Relaxed structures: Pm-3m MgAg(110) on P42/nmc ZrO2(001)

5 cells of MgAg(110) on 6 of ZrO2(001), with [1-1-2] along [120]; the film is strained by +3.8% and −2.1% in the plane and +0.6% along its normal. The learned potential PET-MAD placed the film on the substrate, for up to three pairs of terminations. DFT then relaxed up to 6 Å on each side of the interface, with the rest of the substrate held and the rest of the film rigid, and the same atoms of each slab alone.

The interface (25 Ag, 25 Mg, 84 O and 42 Zr atoms), relaxed in r2SCAN+rVV10:
176
Lattice="3.5958 7.1917 0 -7.1917 7.1917 0 0 0 43.2" pbc="T T F"
O -1.817 3.604 7.121
O 1.779 3.604 7.121
O -5.412 7.199 7.121
O -1.817 7.199 7.121
O 1.779 7.199 7.121
O -1.817 10.795 7.121
Zr -1.815 5.4 8.069
Zr 1.781 5.4 8.069
Zr -5.41 8.995 8.069
Zr -1.815 8.995 8.069
Zr 1.781 8.995 8.069
Zr -1.815 12.591 8.069
O -0.016 1.808 9.006
O -3.612 5.404 9.006
O -0.016 5.404 9.006
O -3.612 9 9.006
O -0.016 9 9.006
O -3.612 12.596 9.006
O -1.815 3.605 9.738
O 1.781 3.605 9.738
O -5.41 7.201 9.738
O -1.814 7.201 9.738
O 1.781 7.201 9.738
O -1.814 10.796 9.738
Zr -0.019 3.597 10.709
Zr -3.615 7.193 10.709
Zr -0.019 7.193 10.709
Zr 3.577 7.193 10.709
Zr -3.615 10.789 10.709
Zr -0.019 10.789 10.709
O -0.006 1.799 11.714
O -3.602 5.395 11.714
O -0.006 5.395 11.714
O -3.602 8.991 11.714
O -0.006 8.991 11.714
O -3.602 12.587 11.714
O -1.799 3.596 12.318
O 1.796 3.596 12.318
O -5.395 7.192 12.318
O -1.799 7.192 12.318
O 1.796 7.192 12.318
O -1.799 10.788 12.318
Zr -1.798 1.798 13.328
Zr -5.394 5.394 13.328
Zr -1.798 5.394 13.328
Zr 1.798 5.394 13.328
Zr -5.394 8.99 13.328
Zr -1.798 8.99 13.328
O 0 1.798 14.369
O -3.596 5.394 14.369
O 0 5.394 14.369
O -3.596 8.99 14.369
O 0 8.99 14.369
O -3.596 12.585 14.369
O -1.798 3.596 14.887
O 1.798 3.596 14.887
O -5.394 7.192 14.887
O -1.798 7.192 14.887
O 1.798 7.192 14.887
O -1.798 10.787 14.887
Zr 0 0 15.929
Zr -3.596 3.596 15.929
Zr 0 3.596 15.929
Zr -3.596 7.192 15.929
Zr 0 7.192 15.929
Zr -3.596 10.787 15.929
O 0 1.798 16.97
O -3.596 5.394 16.97
O 0 5.394 16.97
O -3.596 8.99 16.97
O 0 8.99 16.97
O -3.596 12.585 16.97
O -1.798 3.596 17.488
O 1.798 3.596 17.488
O -5.394 7.192 17.488
O -1.798 7.192 17.488
O 1.798 7.192 17.488
O -1.798 10.787 17.488
Zr -1.798 1.798 18.529
Zr -5.394 5.394 18.529
Zr -1.798 5.394 18.529
Zr 1.798 5.394 18.529
Zr -5.394 8.99 18.529
Zr -1.798 8.99 18.529
O -0.002 1.922 19.516
O -3.604 5.508 19.525
O 0 5.452 19.525
O 0.005 8.976 19.528
O -3.61 9.055 19.581
O -3.576 12.583 19.589
O -1.839 3.648 20.119
O 1.845 7.176 20.102
O -1.757 10.791 20.115
O 1.778 3.7 20.194
O -5.434 7.262 20.162
O -1.838 7.315 20.17
Zr 0.023 7.177 21.032
Zr -3.558 10.782 21.081
Zr -0.049 3.654 21.166
Zr -3.627 7.273 21.194
Zr 0.021 10.726 21.19
Zr -3.607 14.289 21.213
O -0.505 5.502 21.988
O 0.204 8.888 22.037
O -0.129 1.787 22.068
O -3.674 5.403 22.081
O -3.897 9.127 22.208
O -3.566 12.465 22.233
O -5.522 7.183 22.829
O -1.688 10.613 22.832
O -1.942 3.58 22.907
O 1.866 7.019 22.882
O 1.32 3.794 22.954
O -2.23 7.358 22.998
Zr -5.245 5.32 23.638
Zr -5.783 9.056 23.646
Zr -1.774 5.467 23.718
Zr 1.515 8.895 23.731
Zr 2.028 5.361 24.063
Zr -2.296 9.052 24.068
O -0.01 5.74 24.603
O -0.265 8.724 24.624
O -0.254 1.721 24.75
O -3.597 5.378 24.766
O -3.182 12.14 24.847
O -4.254 9.451 24.852
Mg -0.141 7.207 26.087
Mg -0.744 1.358 26.681
Mg -3.108 5.827 26.681
Mg -4.989 9.979 26.746
Mg -2.481 11.633 26.745
Ag -0.515 4.298 26.898
Ag 0.262 10.086 26.905
Ag 2.148 5.785 26.981
Ag -2.439 8.61 26.992
Ag -5.512 7.204 27.165
Ag -1.438 6.498 28.931
Ag 1.185 7.877 28.934
Ag 0.596 2.096 29.064
Mg -1.926 3.595 29.146
Ag -4.448 5.084 29.055
Ag -3.72 10.776 29.096
Mg 0.926 4.953 29.233
Mg -3.999 7.928 29.241
Mg -1.177 9.421 29.23
Mg -3.45 13.634 29.229
Mg -0.849 1.438 31.479
Ag -0.49 4.315 31.479
Mg -3.007 5.753 31.479
Ag 2.387 5.753 31.479
Ag -5.524 7.191 31.479
Mg -0.13 7.191 31.479
Ag -2.647 8.63 31.479
Mg -5.164 10.068 31.479
Ag 0.23 10.068 31.479
Mg -2.288 11.506 31.479
Ag 0.591 2.154 33.828
Mg -1.924 3.593 33.768
Ag -4.443 5.03 33.828
Mg 0.952 5.031 33.768
Ag -1.566 6.469 33.828
Mg -4.082 7.908 33.768
Ag 1.311 7.907 33.828
Mg -1.205 9.346 33.768
Ag -3.724 10.784 33.828
Mg -3.363 13.661 33.768
Ag -0.481 4.307 36.016
Ag 2.396 5.746 36.016
Ag -5.515 7.184 36.016
Ag -2.638 8.622 36.016
Ag 0.239 10.061 36.016
Mg -0.842 1.43 36.175
Mg -3 5.745 36.175
Mg -0.123 7.184 36.175
Mg -5.157 10.06 36.175
Mg -2.281 11.499 36.175

The strained slab of Pm-3m MgAg(110) alone (25 Ag and 25 Mg atoms), relaxed in r2SCAN+rVV10:
50
Lattice="3.5958 7.1917 0 -7.1917 7.1917 0 0 0 22.4" pbc="T T F"
Mg -0.87 1.446 6.448
Mg -3.028 5.761 6.448
Mg -0.151 7.2 6.448
Mg -5.185 10.076 6.448
Mg -2.308 11.515 6.448
Ag -0.51 4.323 6.626
Ag 2.367 5.761 6.626
Ag -5.544 7.2 6.626
Ag -2.668 8.638 6.626
Ag 0.209 10.076 6.626
Ag 0.567 2.167 8.832
Ag -4.468 5.044 8.832
Ag -1.591 6.482 8.832
Ag 1.286 7.921 8.832
Ag -3.748 10.797 8.832
Mg -1.95 3.606 8.883
Mg 0.927 5.044 8.883
Mg -4.108 7.921 8.883
Mg -1.231 9.359 8.883
Mg -3.388 13.674 8.883
Mg -0.874 1.451 11.2
Ag -0.514 4.328 11.2
Mg -3.031 5.766 11.2
Ag 2.362 5.766 11.2
Ag -5.549 7.204 11.2
Mg -0.155 7.204 11.2
Ag -2.672 8.643 11.2
Mg -5.189 10.081 11.2
Ag 0.205 10.081 11.2
Mg -2.312 11.52 11.2
Ag 0.567 2.167 13.549
Mg -1.949 3.606 13.489
Ag -4.468 5.043 13.549
Mg 0.928 5.044 13.489
Ag -1.591 6.482 13.549
Mg -4.106 7.921 13.489
Ag 1.286 7.92 13.549
Mg -1.23 9.359 13.489
Ag -3.748 10.797 13.549
Mg -3.387 13.674 13.489
Ag -0.505 4.321 15.736
Ag 2.371 5.759 15.736
Ag -5.54 7.197 15.736
Ag -2.663 8.636 15.736
Ag 0.214 10.074 15.736
Mg -0.867 1.444 15.896
Mg -3.024 5.758 15.896
Mg -0.148 7.197 15.896
Mg -5.182 10.073 15.896
Mg -2.305 11.512 15.896
